Relaxed structures: P3221 SiO2(01-11) on I-42d CuAlTe2(110)

3 cells of SiO2(01-11) on 2 of CuAlTe2(110), with [1-213] along [1-11]; the film is strained by +1.5% and +0.3% in the plane and −0.2% along its normal. The learned potential PET-MAD placed the film on the substrate, for up to three pairs of terminations. DFT then relaxed up to 6 Å on each side of the interface, with the rest of the substrate held and the rest of the film rigid, and the same atoms of each slab alone.

The strained slab of P3221 SiO2(01-11) alone (108 O and 54 Si atoms), relaxed in r2SCAN+rVV10:
162
Lattice="7.3394 0 0 2.5272 13.8676 0 0 0 32" pbc="T T F"
O 3.528 4.599 6.583
O 9.2 10.499 6.811
O 7.589 13.08 6.884
O 2.749 0.665 7.548
O 1.001 5.316 7.538
O 6.622 10.114 7.603
O 2.943 13.225 7.646
Si 2.628 4.969 7.748
Si 2.635 11.653 7.735
Si 4.258 0.053 7.879
O 4.148 11.077 7.903
O 0.364 1.905 7.966
O 5.93 6.434 8.041
Si 8.169 10.159 8.045
Si 1.303 0.579 8.188
O 6.149 3.888 8.427
Si 7.006 5.265 8.38
Si 5.252 10.078 8.443
O 5.035 1.445 8.498
O 4.584 8.596 8.526
Si 6.314 2.328 8.606
O 3.211 6.339 8.622
Si 4.615 7.031 8.705
O 8.359 8.815 9.004
O 8.894 11.341 8.969
O 2.538 3.926 9.059
O 6.475 13.121 9.307
O 1.377 0.614 9.85
O 7.334 5.533 9.963
O 5.662 10.423 9.968
O 6.623 2.114 10.59
Si 2.85 3.927 10.604
O 4.968 6.739 10.623
Si 8.551 8.687 10.604
Si 6.898 13.248 10.825
O 4.395 3.477 10.922
O 2.646 7.983 10.947
O 3.436 11.535 10.883
Si 0.901 1.594 11.013
Si 6.615 6.377 11.097
O 8.422 12.811 11.144
Si 4.959 11.135 11.219
O 4.282 0.913 11.345
O 1.766 2.925 11.289
O 7.355 7.788 11.285
O 2.751 5.364 11.371
O 8.512 10.105 11.351
Si 5.165 2.215 11.537
Si 9.293 11.512 11.53
Si 3.485 6.77 11.558
O 5.83 12.405 11.705
O 0.881 0.8 12.394
O 6.616 5.422 12.394
O 5.012 10.045 12.394
O 5.392 2.386 13.134
O 3.788 7.009 13.134
O 2.184 11.631 13.134
Si 1.141 0.825 13.989
Si 6.876 5.448 13.989
Si 5.272 10.07 13.989
O 3.318 3.629 14.142
O 1.714 8.252 14.142
O 7.449 12.874 14.142
O 2.642 0.307 14.29
O 1.038 4.93 14.29
O 6.774 9.552 14.29
Si 4.853 3.194 14.42
Si 3.249 7.816 14.42
Si 8.984 12.439 14.42
O 1.017 2.329 14.56
O 6.753 6.951 14.56
O 5.149 11.574 14.56
O 5.77 4.501 14.692
O 4.166 9.124 14.692
O 2.562 13.746 14.692
Si 1.87 3.671 14.856
Si 7.605 8.294 14.856
Si 6.001 12.916 14.856
O 4.929 2.231 15.709
O 3.325 6.853 15.709
O 9.06 11.476 15.709
O 2.101 3.817 16.449
O 7.836 8.44 16.449
O 6.232 13.062 16.449
Si 5.189 2.256 17.305
Si 3.585 6.879 17.305
Si 9.32 11.502 17.305
O 1.631 0.438 17.457
O 7.366 5.06 17.457
O 5.762 9.683 17.457
O 6.69 1.738 17.605
O 5.086 6.361 17.605
O 3.482 10.983 17.605
Si 3.165 0.003 17.735
Si 1.561 4.625 17.735
Si 7.297 9.248 17.735
O 5.065 3.76 17.875
O 3.461 8.382 17.875
O 9.197 13.005 17.875
O 4.083 1.31 18.007
O 2.479 5.933 18.007
O 8.214 10.555 18.007
Si 0.183 0.48 18.171
Si 5.918 5.102 18.171
Si 4.314 9.725 18.171
O 1.638 3.662 19.024
O 7.373 8.284 19.024
O 5.769 12.907 19.024
O 0.414 0.626 19.764
O 6.149 5.249 19.764
O 4.545 9.871 19.764
O 5.703 1.978 20.602
Si 1.957 3.678 20.602
O 4.099 6.6 20.602
Si 7.692 8.301 20.602
O 2.494 11.223 20.602
Si 6.088 12.923 20.602
O 3.407 3.073 20.802
O 1.803 7.696 20.802
O 7.538 12.318 20.802
Si 7.143 1.406 21.016
Si 5.539 6.029 21.016
Si 3.935 10.651 21.016
O 3.465 0.537 21.189
O 1.861 5.16 21.189
O 7.596 9.782 21.189
Si 4.311 1.911 21.454
O 0.839 2.712 21.532
Si 2.707 6.534 21.454
O 6.574 7.335 21.532
Si 8.443 11.157 21.454
O 4.97 11.957 21.532
O 7.01 0.364 22.2
O 5.406 4.986 22.2
O 3.802 9.609 22.2
O 4.669 2.094 22.985
O 3.065 6.717 22.985
O 8.8 11.34 22.985
Si 0.99 3.109 23.485
O 2.531 3.382 23.55
Si 6.725 7.731 23.485
O 8.266 8.005 23.55
Si 5.121 12.354 23.485
O 6.662 12.627 23.55
O 7.406 4.371 23.656
O 5.802 8.993 23.656
O 4.198 13.616 23.656
Si 0.147 0.293 23.762
Si 5.882 4.916 23.762
Si 4.278 9.538 23.762
O 7.66 1.849 24.182
O 6.056 6.471 24.182
O 4.452 11.094 24.182
Si 3.906 2.744 24.333
Si 2.302 7.366 24.333
Si 8.037 11.989 24.333
O 4.868 4.067 24.624
O 3.264 8.689 24.624
O 8.999 13.312 24.624
O 3.573 1.771 25.468
O 1.969 6.393 25.468
O 7.704 11.016 25.468
